Relaxed structures from a DFT study of randomly placed Ir vacancies in IrAl (Pm-3m); 6.1 per 100 lattice sites, or 12% of the Ir sites

They can include metastable forms, forms that only their symmetry keeps from distorting, and reference structures, such as a clean host or a free molecule. Many lattices were held, and may come from another functional. Learned potentials proposed many of the starting structures, and made any amorphous part.

A periodic cell (106 Al and 93 Ir atoms), relaxed in PBEsol with the lattice free:
199
Lattice="-0.0039 -11.863 5.9444 2.9792 -5.9353 -11.8984 14.8917 2.9705 2.972" pbc="T T T"
Al 4.407 -7.47 -10.51
Ir 5.948 -8.897 -8.954
Ir 3.002 -5.913 -8.952
Ir 5.943 -5.9 -8.961
Ir 3.005 -8.852 -8.933
Ir 8.896 -5.922 -8.924
Ir 11.889 -5.912 -8.903
Al 16.412 -4.424 -7.584
Al 4.478 -10.383 -7.463
Al 7.416 -10.39 -7.458
Al 13.488 -4.351 -7.533
Al 4.455 -13.448 -7.432
Al 10.393 -10.384 -7.428
Al 10.393 -7.395 -7.425
Al 13.396 -7.415 -7.428
Al 4.54 -7.339 -7.398
Al 7.367 -7.334 -7.385
Al 4.475 -4.463 -7.413
Al 7.398 -4.459 -7.385
Al 10.416 -4.429 -7.437
Ir 2.991 -11.861 -5.968
Ir 8.891 -11.885 -5.988
Ir 5.961 -8.903 -5.959
Ir 14.915 -8.892 -5.986
Ir 2.989 -5.936 -5.959
Ir 14.919 -5.912 -5.988
Ir 11.932 -2.951 -5.972
Ir 14.92 -2.97 -5.953
Ir 3.038 -17.726 -5.943
Ir 2.955 -14.793 -5.922
Ir 5.947 -11.888 -5.935
Ir 11.862 -11.895 -5.95
Ir 3.001 -8.888 -5.944
Ir 8.905 -8.889 -5.934
Ir 11.89 -8.905 -5.939
Ir 8.924 -5.888 -5.934
Ir 11.931 -5.903 -5.946
Ir 2.981 -3.019 -5.923
Ir 8.928 -2.943 -5.95
Al 7.378 -16.242 -4.567
Al 16.474 -10.453 -4.571
Al 10.413 -16.307 -4.465
Al 4.519 -16.225 -4.537
Al 4.498 -13.389 -4.494
Al 13.404 -10.391 -4.499
Al 10.421 -7.399 -4.472
Al 13.414 -7.406 -4.487
Al 16.407 -7.395 -4.497
Al 4.537 -7.338 -4.517
Al 7.365 -7.321 -4.526
Al 4.49 -4.453 -4.471
Al 13.414 -4.436 -4.475
Al 16.41 -4.438 -4.482
Al 13.42 -1.485 -4.486
Al 16.393 -1.486 -4.486
Al 13.49 -13.439 -4.412
Al 7.453 -13.323 -4.429
Al 10.324 -13.287 -4.396
Al 7.495 -10.477 -4.384
Al 10.332 -10.471 -4.404
Al 4.456 -10.389 -4.447
Al 1.484 -4.461 -4.434
Al 10.378 -4.356 -4.405
Al 7.517 -4.333 -4.368
Al 10.411 -1.497 -4.438
Ir 8.867 -14.847 -2.966
Ir 11.87 -14.811 -2.99
Ir 11.93 -11.868 -2.99
Ir 14.906 -11.831 -3.013
Ir 5.956 -8.895 -3.006
Ir 8.923 -8.892 -2.986
Ir 11.904 -8.906 -2.996
Ir 14.913 -8.88 -3.035
Ir 2.98 -5.948 -2.954
Ir 5.96 -5.914 -2.96
Ir 8.937 -5.923 -2.976
Ir 11.913 -5.918 -2.973
Ir 14.906 -5.927 -2.998
Ir 2.938 -2.969 -2.953
Ir 14.902 -2.988 -2.951
Ir 11.92 -2.948 -2.97
Ir 2.975 -14.812 -2.943
Ir 5.942 -14.834 -2.938
Ir 2.957 -11.861 -2.948
Ir 5.904 -11.869 -2.949
Ir 2.988 -8.879 -2.949
Ir 5.918 -3.02 -2.944
Al 13.482 -13.401 -1.579
Al 16.314 -13.412 -1.583
Al 10.35 -13.28 -1.562
Al 7.434 -13.318 -1.498
Al 7.487 -10.435 -1.548
Al 10.363 -10.45 -1.543
Al 13.412 -10.38 -1.509
Al 16.384 -10.361 -1.486
Al 7.456 -7.411 -1.489
Al 10.425 -7.427 -1.481
Al 13.408 -7.427 -1.504
Al 16.402 -7.416 -1.493
Al 13.417 -4.452 -1.472
Al 16.391 -4.453 -1.479
Al 7.51 -4.377 -1.522
Al 10.367 -4.369 -1.539
Al 4.448 -1.474 -1.511
Al 7.473 -1.487 -1.535
Al 10.405 -1.462 -1.502
Al 13.419 -1.479 -1.467
Al 4.517 -13.402 -1.393
Al 1.503 -10.398 -1.352
Al 4.397 -10.311 -1.403
Al 1.542 -7.417 -1.427
Al 4.459 -7.404 -1.449
Al 4.39 -4.53 -1.404
Al 1.471 -4.448 -1.36
Al 1.411 -1.559 -1.42
Ir 3.004 0.036 -0.053
Ir 3.018 -11.898 0.016
Ir 11.918 -11.867 -0.01
Ir 14.899 -11.863 -0.031
Ir 5.992 -11.822 0.01
Ir 5.973 -8.867 -0.034
Ir 8.94 -8.931 0.008
Ir 11.909 -8.923 -0.02
Ir 14.891 -8.895 -0.031
Ir 14.912 -5.952 -0.011
Ir 5.981 -5.925 0.01
Ir 8.954 -5.928 0.004
Ir 11.928 -5.941 -0.002
Ir 3.013 -2.958 0.002
Ir 5.973 -2.959 0.019
Ir 11.922 -2.954 0.006
Ir 14.905 -2.98 0.039
Ir 8.945 -2.94 0.012
Ir 5.97 0.023 -0.029
Ir 8.934 0.005 -0.004
Ir 11.924 0.022 0.002
Ir 14.883 -0.024 -0.008
Ir 8.922 -11.885 0.05
Al 7.314 -13.473 1.406
Al 4.495 -13.418 1.449
Al 1.416 -13.278 1.426
Al 1.399 -10.404 1.403
Al 1.499 -4.467 1.372
Al 4.382 -4.546 1.422
Al 10.374 -10.444 1.545
Al 4.484 -10.314 1.471
Al 13.475 -10.329 1.533
Al 1.407 -7.5 1.53
Al 4.548 -7.492 1.529
Al 7.386 -7.474 1.54
Al 10.432 -7.422 1.476
Al 10.428 -4.45 1.502
Al 13.384 -4.457 1.481
Al 7.434 -4.432 1.497
Al 4.463 -1.454 1.469
Al 7.426 -1.459 1.499
Al 10.427 -1.468 1.495
Al 10.5 1.569 1.536
Al 7.397 -10.356 1.608
Al 16.318 -10.303 1.566
Al 13.484 -7.507 1.556
Al 13.485 -1.398 1.568
Al 13.407 1.508 1.606
Ir 14.899 -11.898 2.938
Ir 2.963 -8.902 2.908
Ir 11.912 -8.919 2.944
Ir 14.884 -5.913 2.933
Ir 5.947 -11.926 2.958
Ir 11.915 -11.879 2.972
Ir 2.938 -11.822 2.957
Ir 8.934 -8.873 2.967
Ir 2.967 -5.997 2.974
Ir 11.911 -5.965 2.979
Ir 0.013 -5.905 2.953
Ir 5.932 -5.915 2.954
Ir 8.909 -5.916 2.975
Ir 11.904 -2.991 2.982
Ir 14.873 -3.003 2.984
Ir 5.916 -2.94 2.991
Ir 8.909 -2.948 3.002
Ir 11.884 -0.017 2.972
Al 7.433 -10.383 4.335
Al 10.36 -10.438 4.402
Al 1.45 -10.269 4.416
Al 4.502 -10.295 4.404
Al 13.497 -10.311 4.381
Al 7.349 -7.492 4.381
Al 13.506 -1.386 4.376
Al 4.451 -7.53 4.466
Al 10.42 -7.427 4.466
Al 13.549 -7.434 4.463
Al 10.413 -4.466 4.466
Al 13.462 -4.54 4.529
Ir 8.938 -8.901 5.937
Ir 11.939 -8.912 5.898
Ir 11.899 -5.953 5.935
Ir 5.975 -8.898 5.957
Ir 14.891 -8.931 5.994
Al 13.407 -7.429 7.421

A periodic cell (106 Al and 93 Ir atoms), relaxed in PBEsol with the lattice free:
199
Lattice="-2.9788 11.8852 5.9445 2.9761 -5.9407 11.8839 14.8681 2.9646 0.0003" pbc="T T T"
Al 7.536 1.401 1.416
Al 10.332 1.413 1.408
Al 1.397 1.552 1.414
Al 13.426 4.52 1.43
Al 4.477 1.475 1.498
Al 7.442 4.446 1.471
Al 10.398 4.461 1.494
Ir 0.002 5.936 2.947
Ir 2.969 5.939 2.932
Ir 8.902 5.946 2.947
Ir 2.969 0.003 2.986
Ir 5.96 -0.01 2.987
Ir 0 2.972 3.014
Ir 2.969 2.961 2.973
Ir 5.974 2.959 2.981
Ir 8.928 2.95 2.967
Ir 11.876 3.006 2.981
Ir 14.851 2.973 2.987
Ir 5.954 5.94 2.962
Ir 11.887 5.96 3.005
Al 4.476 4.453 4.45
Al 1.495 7.425 4.441
Al 10.405 10.384 4.425
Al 1.484 -1.484 4.465
Al 4.523 -1.534 4.536
Al 10.476 1.394 4.55
Al 13.28 1.43 4.536
Al 1.484 1.472 4.488
Al 4.472 1.476 4.478
Al 7.438 1.461 4.478
Al 1.492 4.461 4.458
Al 7.51 4.516 4.532
Al 10.335 4.528 4.533
Al 13.362 4.46 4.493
Al 7.496 7.343 4.544
Al -1.492 7.412 4.456
Al 4.464 7.411 4.455
Al 10.321 7.363 4.526
Al 13.374 7.424 4.482
Al 7.352 10.473 4.539
Ir 14.866 -0.008 5.894
Ir 8.927 2.923 5.92
Ir 2.996 2.97 5.947
Ir 2.949 5.935 5.945
Ir 2.988 8.916 5.918
Ir 8.903 8.956 5.9
Ir 11.902 11.85 5.932
Ir -0.039 11.902 5.944
Ir 2.946 11.876 5.937
Ir 8.948 11.909 5.913
Ir 8.882 -0.056 5.993
Ir 2.957 -0.021 5.981
Ir 5.918 0.009 5.995
Ir 0.038 2.977 6.001
Ir 5.969 2.976 5.974
Ir 11.874 2.997 5.973
Ir 14.852 2.957 5.97
Ir -0.002 5.94 5.957
Ir 5.928 5.91 5.968
Ir 11.889 5.972 5.978
Ir 0.009 8.916 5.956
Ir 5.962 8.875 5.981
Ir 11.863 8.907 5.955
Al 4.509 -1.53 7.432
Al 10.482 -1.418 7.369
Al 13.371 -1.353 7.437
Al 13.362 1.372 7.428
Al 10.401 1.457 7.421
Al 7.556 4.494 7.387
Al 10.287 4.464 7.415
Al 1.497 7.439 7.431
Al 4.469 7.434 7.443
Al 7.543 7.425 7.434
Al 10.256 7.406 7.405
Al -1.515 10.407 7.432
Al 1.479 10.413 7.431
Al 13.368 10.394 7.441
Al 4.552 10.475 7.365
Al 10.386 13.395 7.421
Al 1.395 -1.563 7.491
Al 7.395 -1.552 7.459
Al 1.565 1.54 7.521
Al 4.401 1.548 7.515
Al 7.512 1.549 7.509
Al 1.58 4.394 7.531
Al 4.413 4.413 7.506
Al 13.375 4.468 7.457
Al 13.372 7.434 7.458
Al 10.296 10.317 7.51
Al 7.433 10.393 7.451
Ir 3.003 -3.006 8.836
Ir 8.956 -3.011 8.906
Ir 2.983 -0.05 8.943
Ir 5.939 -0.007 8.903
Ir 8.886 -0.027 8.945
Ir 11.849 0.01 8.937
Ir 0.001 3.016 8.949
Ir 5.973 3.007 8.931
Ir 11.88 2.961 8.907
Ir 14.894 2.983 8.91
Ir 11.831 5.946 8.913
Ir 0.04 5.965 8.925
Ir 5.971 5.951 8.92
Ir -0.011 8.926 8.924
Ir 2.954 8.937 8.906
Ir 5.93 8.926 8.945
Ir 11.877 8.922 8.912
Ir 8.898 11.93 8.876
Ir 11.855 11.884 8.896
Ir 8.903 5.919 8.972
Ir 2.994 5.978 8.958
Ir 5.949 11.863 8.975
Al 7.368 -1.583 10.317
Al 13.462 -1.395 10.313
Al 13.47 1.42 10.298
Al 7.486 7.53 10.349
Al 10.327 7.532 10.326
Al 4.442 -4.352 10.411
Al 4.481 -1.623 10.375
Al 10.407 -1.507 10.396
Al 16.374 -1.375 10.409
Al 16.35 1.339 10.369
Al 1.531 1.532 10.36
Al 4.43 1.513 10.351
Al 7.452 1.497 10.394
Al 10.346 1.521 10.382
Al 7.47 4.424 10.415
Al 10.375 4.393 10.39
Al 1.551 4.492 10.41
Al 4.412 4.504 10.399
Al 13.382 4.462 10.378
Al 4.445 7.436 10.448
Al 13.348 7.447 10.403
Al 7.533 10.401 10.423
Al 10.249 10.417 10.397
Al 13.373 10.391 10.392
Al 1.544 7.448 10.453
Al 4.39 10.331 10.493
Ir 2.986 -0.001 11.845
Ir 5.893 2.98 11.845
Ir 11.907 2.969 11.825
Ir 5.983 -2.977 11.903
Ir 8.957 -3.014 11.878
Ir 11.927 -2.936 11.867
Ir 14.869 -2.939 11.867
Ir 5.934 -0.006 11.86
Ir 8.893 -0.016 11.86
Ir 11.866 0.04 11.872
Ir 14.837 0.015 11.916
Ir 14.916 2.972 11.861
Ir 5.958 5.93 11.88
Ir 8.943 5.92 11.857
Ir 11.877 5.95 11.859
Ir 0.004 5.959 11.892
Ir 14.911 5.965 11.861
Ir 0.043 8.89 11.882
Ir 5.922 8.878 11.923
Ir 8.927 8.908 11.935
Ir 11.847 8.942 11.879
Al 4.404 -1.554 13.295
Al 16.418 1.413 13.305
Al 1.543 1.533 13.3
Al 4.417 1.531 13.306
Al 7.489 1.545 13.29
Al 10.332 1.547 13.279
Al 7.507 4.383 13.298
Al 10.346 4.366 13.281
Al 13.381 4.442 13.334
Al 1.528 4.473 13.32
Al 4.425 4.472 13.32
Al 7.455 -1.493 13.362
Al 13.372 1.505 13.362
Al 1.557 7.403 13.364
Al 4.439 7.396 13.385
Al 7.458 7.405 13.374
Al 10.416 7.419 13.379
Al 13.361 7.435 13.356
Al 13.273 10.443 13.428
Ir 2.973 2.963 14.847
Ir 5.955 2.972 14.822
Ir 11.872 2.956 14.819
Ir 14.881 2.963 14.839
Ir 2.974 5.926 14.824
Ir 8.927 5.918 14.823
Ir 11.884 5.896 14.822
Ir 14.879 5.939 14.821
Ir 0.01 5.959 14.847
Ir 8.929 2.951 14.886
Ir 5.961 5.912 14.851
Ir 8.954 8.918 14.876
Ir 11.893 8.9 14.863
Al 1.473 4.458 16.344
Al 4.46 4.461 16.337
Al 13.374 7.422 16.316
Al 4.399 7.478 16.259
Al 7.523 4.518 16.42
Al 7.526 7.347 16.404
Al 10.348 7.354 16.403
Ir 14.846 8.91 17.812

A periodic cell (106 Al and 93 Ir atoms), relaxed in PBEsol with the lattice free:
199
Lattice="-0.0019 -5.9367 11.9231 -8.9114 8.9021 5.9615 -11.8787 -8.9014 -2.9769" pbc="T T T"
Al -10.323 -7.491 -1.569
Al -13.505 -7.439 -1.515
Ir -11.888 -8.923 0.019
Ir -11.885 -5.975 -0.029
Ir -14.867 -5.947 0.031
Ir -8.887 -5.933 -0.025
Ir -8.871 -2.976 0.017
Ir -5.933 -2.971 -0.007
Ir -0.074 0.002 0.044
Al -13.439 -7.513 1.405
Al -10.388 -7.418 1.475
Al -13.362 -4.475 1.47
Al -10.376 -4.478 1.474
Al -16.344 -4.441 1.489
Al -13.349 -1.487 1.467
Al -10.385 -1.507 1.477
Al -7.363 -1.493 1.542
Al -1.567 -1.479 1.537
Al -7.337 -4.4 1.578
Al -4.448 -4.404 1.567
Al -4.455 -1.477 1.636
Ir -11.87 0.029 2.948
Ir -11.894 -8.906 2.994
Ir -8.902 -8.884 2.996
Ir -14.851 -5.965 2.993
Ir -11.883 -5.955 2.97
Ir -5.908 -5.959 2.993
Ir -8.88 -5.937 2.992
Ir -17.837 -2.971 2.971
Ir -14.862 -2.981 2.965
Ir -11.891 -2.978 2.959
Ir -8.885 -2.977 3.011
Ir -14.806 -0.006 2.959
Ir -8.899 -0.029 2.969
Ir -8.868 2.921 2.967
Ir -5.894 2.956 2.971
Al -4.454 -1.522 4.319
Al -16.31 1.498 4.349
Al -16.347 -4.454 4.449
Al -13.36 -1.474 4.44
Al -7.352 -1.492 4.414
Al -1.546 -1.49 4.42
Al -19.242 -1.39 4.382
Al -16.402 -1.39 4.371
Al -7.342 1.402 4.392
Al -4.455 1.393 4.397
Al -13.433 1.589 4.375
Al -13.39 4.455 4.443
Al -13.378 -10.399 4.491
Al -10.419 -10.386 4.502
Al -13.382 -7.44 4.482
Al -10.401 -7.423 4.49
Al -13.376 -4.463 4.458
Al -10.387 -4.464 4.465
Al -7.292 -4.454 4.49
Al -10.391 -1.479 4.452
Al -10.389 1.495 4.452
Al -7.422 4.445 4.458
Al -10.385 4.466 4.487
Al -7.325 -7.352 4.572
Al -4.555 -4.538 4.57
Ir -11.873 -2.96 5.929
Ir -17.806 -2.947 5.947
Ir -14.852 -2.948 5.926
Ir -2.992 -2.939 5.926
Ir -14.839 0.02 5.92
Ir -11.88 0.014 5.92
Ir -5.923 -0.002 5.949
Ir -2.991 -0.017 5.947
Ir -5.939 2.934 5.942
Ir -14.85 2.989 5.94
Ir -8.91 2.962 5.946
Ir -11.904 -11.853 6.002
Ir -14.858 -8.918 6.014
Ir -11.902 -8.88 6.001
Ir -8.92 -8.893 5.975
Ir -14.87 -5.93 5.976
Ir -11.903 -5.925 5.971
Ir -8.923 -5.939 5.969
Ir -8.886 -2.97 5.961
Ir -0.022 -2.971 5.963
Ir -5.919 -2.913 5.958
Ir -17.786 0.015 5.96
Ir -8.896 -0.001 5.951
Ir -11.888 2.964 5.981
Ir -11.909 5.915 5.985
Ir -8.927 5.96 5.957
Al -4.518 -7.476 7.384
Al -7.312 -7.359 7.391
Al -7.344 -4.501 7.373
Al -4.543 -4.535 7.378
Al -13.362 -4.432 7.45
Al -13.369 -1.468 7.427
Al -10.389 -1.474 7.435
Al -16.317 1.496 7.448
Al -13.362 1.473 7.445
Al -7.424 1.474 7.449
Al -7.448 4.456 7.433
Al -10.364 -10.319 7.516
Al -10.316 -7.486 7.543
Al -16.338 -7.398 7.486
Al -13.37 -7.404 7.48
Al -1.431 -4.532 7.533
Al -16.342 -4.427 7.453
Al -10.383 -4.447 7.455
Al -19.3 -1.468 7.456
Al -16.329 -1.468 7.453
Al -7.413 -1.478 7.47
Al -4.451 -1.487 7.477
Al -10.414 1.486 7.458
Al -4.456 1.463 7.459
Al -10.482 4.515 7.516
Al -13.451 -10.488 7.55
Ir -11.875 -11.898 8.948
Ir -8.902 -11.839 8.94
Ir -3.047 -5.97 8.898
Ir -17.822 -5.909 8.93
Ir -8.906 -5.92 8.947
Ir -14.844 -2.951 8.922
Ir -11.876 -2.958 8.938
Ir -2.99 -3.005 8.931
Ir -8.902 -2.949 8.947
Ir -14.842 -0.005 8.946
Ir -8.941 2.975 8.919
Ir -5.953 2.977 8.928
Ir -8.913 5.964 8.922
Ir -14.868 -8.867 8.97
Ir -11.913 -8.911 8.959
Ir -14.829 -5.878 8.966
Ir -11.865 -5.926 8.954
Ir -5.989 -5.931 8.963
Ir -17.846 -2.966 8.957
Ir -5.93 -2.96 8.98
Ir -11.888 -0.038 8.96
Ir -8.922 0.016 8.959
Ir -5.932 0.004 8.988
Ir -11.913 2.943 8.976
Al -4.537 -7.51 10.324
Al -13.449 -10.49 10.365
Al -7.408 -10.382 10.367
Al -10.341 -10.338 10.385
Al -10.307 -7.497 10.371
Al -7.435 -7.459 10.39
Al -13.359 -7.404 10.45
Al -1.519 -4.503 10.431
Al -16.336 -4.423 10.445
Al -16.367 -1.494 10.436
Al -7.435 1.493 10.444
Al -10.483 4.526 10.36
Al -7.448 4.467 10.416
Al -16.326 -7.378 10.454
Al -19.413 -4.518 10.536
Al -7.421 -4.458 10.458
Al -13.277 -4.363 10.531
Al -10.434 -4.394 10.493
Al -4.396 -4.433 10.498
Al -4.386 -1.57 10.537
Al -13.345 -1.486 10.477
Al -10.418 -1.489 10.476
Al -7.414 -1.48 10.453
Al -10.487 1.414 10.522
Al -13.365 1.45 10.61
Ir -11.875 -8.951 11.903
Ir -14.853 -8.878 11.933
Ir -11.849 -5.96 11.911
Ir -3.041 -6.038 11.907
Ir -17.787 -5.897 11.909
Ir -14.81 -5.897 11.946
Ir -8.899 -5.942 11.931
Ir -14.869 -2.967 11.922
Ir -8.918 -2.96 11.936
Ir -8.907 -0.003 11.939
Ir -11.855 3.001 11.925
Ir -8.907 2.976 11.885
Ir -5.928 -5.979 11.96
Ir -17.862 -2.969 11.964
Ir -5.945 -2.986 11.951
Ir -14.885 -0.091 11.954
Ir -5.936 0.018 11.959
Al -10.458 -4.385 13.342
Al -4.341 -4.415 13.328
Al -19.331 -4.575 13.431
Al -13.356 -4.304 13.406
Al -13.399 -1.476 13.44
Al -10.399 -1.48 13.4
Al -7.401 -1.48 13.439
Al -4.394 -1.529 13.367
Al -10.408 1.493 13.416
Al -16.417 -7.315 13.482
Al -7.333 -4.55 13.481
Al -16.318 -4.436 13.515
Al -16.346 -1.481 13.491
Al -7.513 1.587 13.505
Ir -11.864 -2.928 14.902
Ir -11.884 -0.031 14.876
Ir -8.892 -0.011 14.908
Ir -5.933 0.046 14.913
Al -10.348 1.558 16.296
Al -7.455 1.627 16.389
